Relaxed structures from a DFT study of Mn on Ga's site at the As core of the 30° Shockley partial in GaAs (F-43m)

They can include metastable forms and reference structures, such as a clean host or a free molecule. Learned potentials proposed many of the starting structures, and made any amorphous part.

The defect in the dipole's cell (As288Ga287Mn, charge -2, net moment 4 μB), relaxed in r2SCAN:
576
Lattice="21.4436 -19.6645 0.9696 20.3312 19.6645 -0.8532 0 0 16.0337" pbc="T T T"
As 12.495 9.417 -0.369
Ga 28.726 10.244 -0.282
As 17.19 6.13 -0.19
As 24.149 6.125 -0.153
Ga 19.508 6.939 -0.155
Ga 26.455 6.944 -0.204
As 19.489 9.395 -0.165
As 26.429 9.395 -0.206
Ga 14.829 10.22 -0.238
Ga 21.805 10.211 -0.157
As 14.857 12.681 -0.208
Ga 24.211 3.672 -0.1
As 21.812 12.666 -0.12
Ga 17.189 13.49 -0.133
Ga 24.125 13.491 -0.145
As 24.161 15.943 -0.07
Ga 15.146 0.375 0.027
Ga 22.019 0.398 0.043
As 17.254 15.945 -0.046
Ga 19.587 16.777 -0.017
As 12.9 -0.413 0.113
Ga 26.859 -2.856 0.234
Ga 12.948 -2.848 0.28
As 31.642 -3.582 0.392
Ga 10.728 -6.226 0.484
Ga 31.623 -6.064 0.491
As 10.712 -3.823 0.486
As 8.399 -6.991 0.606
Ga 6.133 -2.869 0.733
Ga 33.999 -2.805 0.86
As 6.219 -0.405 0.88
Ga 3.967 0.423 0.964
As 41.221 -0.424 1.102
Ga 38.935 0.411 1.162
As 4.229 2.877 1.204
As 34.161 -0.364 1.28
Ga 6.597 3.669 1.273
As 6.644 6.137 1.367
Ga 34.489 3.749 1.506
As 34.528 6.189 1.536
Ga 8.988 6.932 1.545
As 11.375 2.854 1.612
Ga 11.328 10.257 1.611
As 32.189 2.997 1.675
As 13.69 6.14 1.708
Ga 29.907 7.003 1.673
As 29.892 9.44 1.697
Ga 13.683 3.674 1.765
Ga 27.675 3.682 1.849
As 27.621 6.138 1.791
Ga 16.01 6.95 1.798
As 16.002 9.408 1.78
As 22.958 9.387 1.843
Ga 18.326 10.216 1.836
Ga 25.267 10.203 1.807
As 25.261 12.65 1.842
As 18.42 2.851 1.901
As 25.379 2.857 1.908
Ga 20.729 3.665 1.915
As 20.673 6.12 1.858
Ga 22.984 6.935 1.851
As 18.343 12.673 1.874
Ga 20.664 13.491 1.894
As 23.218 -0.42 2.044
As 30.042 -0.405 1.953
Ga 25.516 0.404 2.006
As 20.716 15.946 1.979
Ga 23.037 16.779 1.959
As 16.255 -0.416 2.1
Ga 18.548 0.399 2.061
As 18.731 -16.79 2.209
Ga 21.046 -15.961 2.177
As 21.041 -3.686 2.188
Ga 16.384 -2.863 2.215
Ga 23.351 -2.871 2.189
As 9.597 -0.57 2.188
Mn 11.778 0.452 2.17
As 21.11 -13.505 2.252
Ga 16.5 -12.668 2.313
Ga 23.433 -12.687 2.261
As 16.504 -10.22 2.335
As 23.453 -10.229 2.288
Ga 18.812 -9.404 2.291
Ga 25.779 -9.416 2.331
As 18.789 -6.953 2.273
As 25.769 -6.957 2.304
Ga 21.099 -6.138 2.256
As 14.091 -3.689 2.299
As 28.051 -3.675 2.282
Ga 30.372 -2.818 2.318
Ga 14.149 -6.134 2.35
Ga 28.093 -6.132 2.374
Ga 32.169 0.657 2.375
As 30.448 -10.252 2.477
Ga 11.876 -9.426 2.465
As 11.86 -6.99 2.493
As 32.793 -6.929 2.531
Ga 9.534 -2.946 2.474
Ga 7.232 -6.194 2.626
As 7.245 -3.763 2.693
Ga 35.135 -6.148 2.754
As 35.19 -3.69 2.842
Ga 37.548 -2.89 2.937
Ga 7.508 0.368 2.882
As 2.844 -0.42 2.97
Ga 0.561 0.416 3.031
As 37.788 -0.436 3.147
Ga 35.506 0.367 3.245
As 7.778 2.82 3.278
As 35.616 2.855 3.46
Ga 10.16 3.589 3.557
As 10.154 6.084 3.591
Ga 33.379 6.994 3.56
As 12.492 9.408 3.643
Ga 31.082 3.851 3.689
As 31.05 6.264 3.68
Ga 12.484 6.928 3.685
Ga 28.736 10.226 3.724
As 14.899 2.829 3.815
As 28.839 2.864 3.84
As 17.181 6.116 3.817
Ga 26.46 6.949 3.801
As 19.486 9.389 3.842
As 26.43 9.398 3.8
Ga 14.824 10.22 3.772
As 14.847 12.685 3.804
As 21.911 2.851 3.928
Ga 17.218 3.654 3.88
Ga 24.212 3.67 3.906
As 24.155 6.124 3.853
Ga 19.5 6.931 3.854
Ga 21.802 10.208 3.851
As 21.814 12.664 3.888
Ga 17.179 13.489 3.881
Ga 24.128 13.487 3.862
As 24.173 15.942 3.94
Ga 22.052 0.4 4.036
Ga 28.912 0.383 3.977
As 17.235 15.945 3.975
Ga 19.566 16.776 3.996
As 19.762 -0.419 4.055
As 26.627 -0.42 4.053
Ga 15.041 0.371 4.105
As 22.187 -16.785 4.174
Ga 17.579 -15.965 4.231
Ga 24.521 -15.959 4.182
As 17.571 -3.692 4.211
As 24.531 -3.692 4.216
Ga 19.87 -2.87 4.182
Ga 26.846 -2.864 4.25
As 12.766 -0.497 4.243
As 17.642 -13.507 4.298
As 24.589 -13.501 4.267
Ga 19.953 -12.685 4.264
Ga 26.926 -12.69 4.328
As 19.968 -10.229 4.291
As 26.953 -10.225 4.349
Ga 15.349 -9.407 4.35
Ga 22.285 -9.412 4.288
As 15.326 -6.963 4.337
As 22.267 -6.958 4.269
Ga 17.628 -6.14 4.279
Ga 24.587 -6.145 4.292
Ga 12.954 -2.905 4.341
As 13.049 -10.239 4.436
As 29.298 -6.929 4.405
As 31.658 -3.58 4.397
Ga 29.286 -9.404 4.454
Ga 10.685 -6.157 4.505
Ga 31.629 -6.063 4.497
As 10.651 -3.707 4.516
As 8.388 -6.998 4.611
Ga 6.162 -2.904 4.737
Ga 34.039 -2.843 4.853
As 6.334 -0.44 4.885
Ga 32.253 0.652 4.858
Ga 4.046 0.416 4.971
As 41.156 -0.423 5.128
Ga 38.869 0.413 5.202
As 4.242 2.876 5.21
As 34.376 -0.43 5.274
Ga 6.6 3.678 5.262
As 6.644 6.142 5.372
Ga 34.51 3.752 5.484
As 34.536 6.191 5.542
As 32.226 2.976 5.638
Ga 8.986 6.937 5.551
Ga 11.327 10.257 5.619
As 11.377 2.757 5.678
As 13.67 6.102 5.72
Ga 29.902 7.006 5.712
As 29.891 9.439 5.719
Ga 13.706 3.628 5.788
Ga 27.667 3.685 5.827
As 27.615 6.139 5.799
Ga 15.998 6.926 5.804
As 15.993 9.389 5.785
Ga 18.319 10.203 5.843
Ga 25.269 10.2 5.816
As 30.241 -0.348 5.946
As 18.43 2.851 5.902
As 25.372 2.856 5.916
Ga 20.737 3.667 5.92
As 20.678 6.121 5.864
Ga 22.988 6.934 5.856
As 22.959 9.386 5.851
As 25.26 12.647 5.854
As 18.34 12.661 5.879
Ga 20.66 13.484 5.899
Ga 18.605 0.401 6.046
Ga 25.48 0.403 6.043
As 20.712 15.94 5.98
Ga 23.029 16.778 5.96
As 16.33 -0.43 6.066
As 23.194 -0.423 6.068
As 18.716 -16.788 6.222
Ga 21.035 -15.959 6.188
As 21.04 -3.689 6.2
Ga 16.416 -2.88 6.215
Ga 23.349 -2.873 6.2
As 21.104 -13.502 6.261
Ga 16.506 -12.667 6.317
Ga 23.427 -12.681 6.27
As 16.506 -10.22 6.345
As 23.453 -10.223 6.297
Ga 18.814 -9.406 6.301
Ga 25.78 -9.408 6.341
As 18.79 -6.956 6.285
As 25.776 -6.948 6.312
Ga 21.1 -6.141 6.267
As 14.138 -3.743 6.309
As 28.074 -3.656 6.286
Ga 30.399 -2.781 6.316
Ga 11.661 0.344 6.258
Ga 11.883 -9.454 6.449
Ga 14.174 -6.181 6.36
Ga 28.104 -6.118 6.381
As 30.447 -10.25 6.488
As 11.877 -7.023 6.45
As 32.788 -6.929 6.543
Ga 7.235 -6.21 6.639
Ga 9.539 -3.017 6.617
As 7.232 -3.774 6.725
Ga 35.129 -6.146 6.774
As 35.173 -3.687 6.878
As 2.839 -0.419 6.94
Ga 37.525 -2.877 6.958
Ga 0.562 0.42 7.007
Ga 7.352 0.418 6.967
As 9.53 -0.622 7.249
As 37.702 -0.417 7.201
Ga 35.409 0.445 7.333
As 7.758 2.846 7.29
As 35.598 2.902 7.482
Ga 10.159 3.583 7.603
As 10.153 6.074 7.592
Ga 33.376 6.986 7.569
As 12.491 9.403 7.649
Ga 31.083 3.73 7.676
As 31.07 6.179 7.68
Ga 12.485 6.924 7.695
Ga 28.727 10.228 7.735
As 14.943 2.842 7.834
As 28.811 2.886 7.839
As 17.19 6.127 7.825
Ga 26.456 6.94 7.812
As 26.428 9.389 7.81
Ga 14.825 10.211 7.778
As 14.852 12.674 7.809
Ga 28.998 0.443 7.911
As 21.911 2.851 7.938
Ga 17.252 3.671 7.887
Ga 24.213 3.672 7.915
As 24.15 6.123 7.863
Ga 19.509 6.937 7.861
As 19.487 9.392 7.851
Ga 21.803 10.207 7.86
As 21.807 12.662 7.897
Ga 17.184 13.485 7.885
Ga 24.119 13.48 7.872
As 24.141 15.933 7.948
As 26.699 -0.407 8.03
As 17.246 15.941 7.972
Ga 19.576 16.775 8.002
As 19.745 -0.42 8.081
Ga 15.219 0.4 8.063
Ga 22.036 0.398 8.06
As 22.188 -16.784 8.177
Ga 17.578 -15.959 8.247
Ga 24.522 -15.957 8.186
As 17.574 -3.694 8.23
As 24.541 -3.684 8.223
Ga 19.872 -2.871 8.195
As 12.975 -0.466 8.172
As 17.639 -13.503 8.31
As 24.587 -13.499 8.272
Ga 19.952 -12.684 8.275
Ga 26.924 -12.695 8.337
As 19.971 -10.228 8.301
Ga 22.287 -9.41 8.298
As 22.273 -6.955 8.277
Ga 17.627 -6.145 8.292
Ga 24.592 -6.139 8.3
Ga 12.997 -2.925 8.312
Ga 26.858 -2.855 8.25
As 26.951 -10.228 8.358
Ga 15.346 -9.423 8.365
As 15.327 -6.978 8.361
As 29.292 -6.929 8.415
As 31.641 -3.581 8.409
As 13.037 -10.236 8.45
Ga 29.283 -9.404 8.464
Ga 10.739 -6.305 8.492
Ga 31.622 -6.064 8.508
As 10.762 -3.899 8.497
As 8.397 -7.006 8.62
Ga 6.111 -2.901 8.747
Ga 33.998 -2.805 8.877
As 6.145 -0.429 8.902
Ga 3.905 0.438 8.993
As 41.201 -0.425 9.124
Ga 38.92 0.412 9.181
As 4.222 2.883 9.223
As 34.161 -0.363 9.297
Ga 6.594 3.675 9.292
As 6.638 6.139 9.386
Ga 34.488 3.747 9.526
As 34.528 6.187 9.558
Ga 8.986 6.925 9.562
Ga 11.327 10.253 9.627
As 11.424 2.802 9.685
As 32.188 2.997 9.693
As 13.686 6.124 9.728
Ga 29.908 6.999 9.691
As 29.894 9.436 9.716
As 9.587 -0.628 9.793
Ga 13.741 3.661 9.801
As 27.621 6.137 9.808
Ga 16.012 6.939 9.815
As 15.998 9.399 9.797
Ga 25.273 10.207 9.824
As 18.433 2.854 9.918
As 25.38 2.858 9.925
Ga 20.741 3.669 9.931
Ga 27.676 3.682 9.866
As 20.678 6.123 9.874
Ga 22.989 6.938 9.868
As 22.962 9.391 9.86
Ga 18.323 10.211 9.853
As 18.339 12.668 9.891
As 25.268 12.656 9.857
Ga 20.66 13.487 9.912
As 30.041 -0.404 9.97
Ga 25.522 0.405 10.025
As 20.708 15.942 9.995
Ga 23.026 16.775 9.979
As 16.302 -0.421 10.117
As 23.227 -0.42 10.064
Ga 11.777 0.386 10.09
Ga 18.588 0.404 10.078
As 18.725 -16.789 10.228
Ga 21.039 -15.958 10.196
As 21.048 -3.688 10.209
Ga 16.416 -2.874 10.231
Ga 23.357 -2.871 10.208
As 21.106 -13.503 10.27
Ga 16.502 -12.674 10.332
Ga 23.427 -12.685 10.28
As 23.45 -10.227 10.306
Ga 18.815 -9.409 10.31
Ga 25.775 -9.413 10.349
As 18.795 -6.958 10.294
As 25.767 -6.955 10.322
Ga 21.104 -6.14 10.275
As 14.129 -3.716 10.327
As 28.049 -3.672 10.298
Ga 30.371 -2.817 10.335
As 16.508 -10.227 10.358
Ga 14.166 -6.164 10.37
Ga 28.091 -6.128 10.391
Ga 9.572 -3.015 10.433
Ga 32.168 0.657 10.394
As 30.447 -10.257 10.492
Ga 11.884 -9.448 10.483
As 11.874 -7.014 10.51
As 32.791 -6.932 10.547
Ga 7.243 -6.194 10.642
As 7.258 -3.753 10.699
Ga 35.133 -6.15 10.771
Ga 7.501 0.398 10.796
As 35.188 -3.691 10.859
Ga 37.544 -2.89 10.956
As 2.814 -0.424 10.993
Ga 0.538 0.419 11.052
As 37.783 -0.437 11.169
Ga 35.503 0.367 11.265
As 7.804 2.822 11.284
As 35.615 2.855 11.48
Ga 10.187 3.584 11.626
As 10.162 6.076 11.597
Ga 33.379 6.995 11.583
Ga 31.082 3.851 11.708
As 31.05 6.265 11.7
Ga 12.491 6.929 11.708
As 12.494 9.407 11.658
Ga 28.739 10.234 11.74
As 17.189 6.125 11.837
Ga 26.463 6.953 11.818
As 26.434 9.403 11.818
Ga 14.825 10.22 11.789
As 14.847 12.684 11.82
As 14.929 2.85 11.851
As 21.915 2.854 11.947
As 28.839 2.865 11.859
Ga 17.247 3.667 11.902
Ga 24.215 3.673 11.923
As 24.158 6.127 11.87
Ga 19.508 6.938 11.871
As 19.49 9.394 11.859
Ga 21.807 10.212 11.868
As 21.819 12.668 11.903
Ga 17.18 13.489 11.898
Ga 24.135 13.492 11.879
As 24.183 15.948 11.949
Ga 28.912 0.384 11.996
As 17.235 15.945 11.992
Ga 19.566 16.775 12.016
As 19.774 -0.418 12.077
As 26.628 -0.418 12.074
Ga 15.081 0.4 12.085
Ga 22.063 0.402 12.056
As 22.183 -16.783 12.191
Ga 24.517 -15.957 12.205
As 17.579 -3.693 12.238
As 24.532 -3.691 12.237
Ga 19.877 -2.87 12.202
As 12.779 -0.436 12.173
Ga 17.577 -15.965 12.251
As 17.641 -13.508 12.32
As 24.585 -13.499 12.285
Ga 19.952 -12.685 12.284
Ga 26.921 -12.689 12.35
As 19.968 -10.229 12.312
Ga 22.284 -9.412 12.308
As 22.268 -6.957 12.289
Ga 17.632 -6.142 12.298
Ga 24.587 -6.144 12.312
Ga 12.948 -2.887 12.315
Ga 26.847 -2.862 12.269
As 26.951 -10.223 12.365
Ga 15.351 -9.411 12.371
As 15.331 -6.968 12.364
As 29.296 -6.926 12.418
As 31.657 -3.579 12.414
As 13.05 -10.236 12.464
Ga 29.284 -9.399 12.466
Ga 10.692 -6.149 12.5
Ga 31.628 -6.063 12.512
As 10.655 -3.693 12.505
As 8.394 -6.988 12.629
Ga 6.173 -2.891 12.753
As 6.383 -0.429 12.849
Ga 34.038 -2.843 12.87
Ga 32.253 0.652 12.878
Ga 4.077 0.411 12.952
As 41.153 -0.425 13.153
Ga 38.867 0.413 13.223
As 4.249 2.872 13.22
As 34.374 -0.43 13.294
Ga 6.608 3.664 13.292
As 6.649 6.136 13.379
Ga 34.509 3.754 13.503
As 34.536 6.193 13.564
Ga 8.986 6.947 13.557
Ga 11.328 10.261 13.634
As 11.391 2.794 13.707
As 32.226 2.977 13.656
As 13.679 6.117 13.741
Ga 29.902 7.014 13.73
As 29.891 9.449 13.737
Ga 13.716 3.647 13.823
Ga 27.667 3.688 13.845
As 27.616 6.143 13.817
Ga 16.005 6.937 13.825
As 15.999 9.398 13.803
Ga 25.271 10.207 13.834
As 18.433 2.856 13.928
As 25.372 2.858 13.935
Ga 20.74 3.67 13.94
As 20.68 6.124 13.882
Ga 22.99 6.938 13.874
As 22.962 9.39 13.868
Ga 18.324 10.209 13.86
As 18.345 12.666 13.895
As 25.266 12.655 13.871
Ga 20.666 13.489 13.916
As 30.241 -0.348 13.965
As 20.724 15.944 13.995
Ga 23.045 16.783 13.976
As 16.312 -0.42 14.071
As 23.193 -0.422 14.091
Ga 18.592 0.404 14.053
Ga 25.48 0.405 14.063
As 18.716 -16.788 14.24
Ga 21.035 -15.959 14.208
As 21.039 -3.687 14.223
Ga 16.396 -2.87 14.225
Ga 23.348 -2.872 14.22
Ga 11.596 0.359 14.183
As 21.105 -13.502 14.28
Ga 16.506 -12.665 14.338
Ga 23.428 -12.681 14.29
As 23.454 -10.223 14.315
Ga 18.813 -9.403 14.321
As 18.789 -6.953 14.307
As 25.777 -6.948 14.33
Ga 21.098 -6.139 14.287
As 14.108 -3.705 14.316
As 28.074 -3.656 14.304
Ga 30.4 -2.781 14.334
As 16.506 -10.218 14.369
Ga 25.781 -9.408 14.359
Ga 14.159 -6.148 14.365
Ga 28.104 -6.118 14.398
As 30.447 -10.242 14.493
Ga 11.876 -9.424 14.469
As 11.862 -6.987 14.473
As 32.789 -6.926 14.557
Ga 9.532 -2.931 14.587
Ga 7.238 -6.189 14.66
As 7.244 -3.757 14.737
Ga 35.13 -6.145 14.791
As 35.175 -3.686 14.895
As 2.876 -0.416 14.942
Ga 7.447 0.409 14.941
Ga 37.527 -2.878 14.976
Ga 0.591 0.417 15.017
As 9.59 -0.598 15.136
As 37.704 -0.418 15.221
As 7.773 2.851 15.306
Ga 35.41 0.445 15.352
As 35.6 2.902 15.499
Ga 10.156 3.639 15.624
As 10.149 6.115 15.59
Ga 33.372 6.998 15.586
Ga 31.083 3.733 15.693
As 31.069 6.184 15.696
Ga 12.486 6.941 15.713
Ga 28.997 0.444 15.928
As 14.931 2.838 15.858
As 28.811 2.888 15.856
Ga 17.233 3.671 15.908
As 26.699 -0.407 16.048
As 21.908 2.851 15.959
As 19.722 -0.416 16.097
As 22.196 -16.785 16.191
Ga 24.531 -15.963 16.204
As 17.553 -3.683 16.246
As 24.541 -3.684 16.241
Ga 19.855 -2.867 16.21
Ga 17.58 -15.959 16.265
As 17.641 -13.502 16.329
As 24.594 -13.503 16.286
Ga 19.953 -12.683 16.293
As 19.972 -10.227 16.319
Ga 22.288 -9.41 16.316
As 22.273 -6.954 16.295
Ga 17.614 -6.134 16.307
Ga 24.593 -6.139 16.317
Ga 26.932 -12.701 16.352
As 26.954 -10.232 16.372
Ga 15.338 -9.404 16.38
As 15.31 -6.956 16.372
As 29.294 -6.931 16.431
As 13.03 -10.22 16.467
Ga 29.286 -9.406 16.478
